Relaxed structures: Fm-3m NiSi2(110) on F-43m GaP(110)

1 cell of NiSi2(110) on 1 of GaP(110), with [1-10] along [1-10]; the film is strained by +1.1% and +1.1% in the plane and −0.6% along its normal. The learned potential PET-MAD placed the film on the substrate, for up to three pairs of terminations. DFT then relaxed up to 6 Å on each side of the interface, with the rest of the substrate held and the rest of the film rigid, and the same atoms of each slab alone.

The interface (10 Ga, 7 Ni, 10 P and 14 Si atoms), relaxed in r2SCAN+rVV10:
41
Lattice="3.8427 0 0 0 5.4344 0 0 0 44.8" pbc="T T F"
P 3.837 1.202 7.028
Ga 1.916 2.338 7.628
Ga 3.842 0.001 9.077
P 1.919 4.078 9.163
P 3.842 1.336 11.054
Ga 1.922 2.704 11.092
Ga 0 0 12.99
P 1.921 4.076 12.99
P 0 1.359 14.912
Ga 1.921 2.717 14.912
Ga 0 0 16.833
P 1.921 4.076 16.833
P 0 1.359 18.754
Ga 1.921 2.717 18.754
Ga 0 0 20.673
P 1.921 4.085 20.666
P 0 1.373 22.576
Ga 1.922 2.713 22.567
P 1.921 4.137 24.465
Ga 0 0.163 24.585
Si 1.921 2.934 26.416
Si 1.921 0.402 26.616
Ni 3.842 1.575 26.595
Si 3.842 3.002 28.33
Ni 1.92 4.324 28.347
Si 3.842 0.244 28.42
Si 1.92 0.285 30.227
Si 1.92 2.98 30.23
Ni 3.841 1.644 30.27
Si 0 0.272 32.124
Si 3.84 3.016 32.123
Ni 1.92 4.361 32.123
Si 1.92 0.315 33.986
Ni 3.842 1.645 33.997
Si 1.921 2.975 33.987
Ni 1.922 4.364 35.77
Si 0.001 0.268 35.925
Si 0.001 3.027 35.923
Ni 0.003 1.649 37.691
Si 1.925 0.214 37.805
Si 1.925 3.081 37.803

The strained slab of Fm-3m NiSi2(110) alone (7 Ni and 14 Si atoms), relaxed in r2SCAN+rVV10:
21
Lattice="3.8427 0 0 0 5.4344 0 0 0 25.6" pbc="T T F"
Si 1.922 0.219 7.128
Si 1.922 3.075 7.128
Ni 0.001 1.647 7.216
Si 0 0.266 8.986
Si 0 3.028 8.985
Ni 1.921 4.364 9.144
Si 1.92 0.312 10.93
Ni 3.841 1.646 10.912
Si 1.92 2.981 10.929
Si 3.842 0.274 12.803
Si 3.839 3.018 12.802
Ni 1.919 4.363 12.803
Si 1.92 0.317 14.665
Ni 3.841 1.647 14.677
Si 1.92 2.977 14.667
Ni 1.921 4.366 16.45
Si 0 0.27 16.605
Si 0 3.029 16.603
Ni 0.002 1.651 18.371
Si 1.925 0.217 18.484
Si 1.924 3.083 18.482
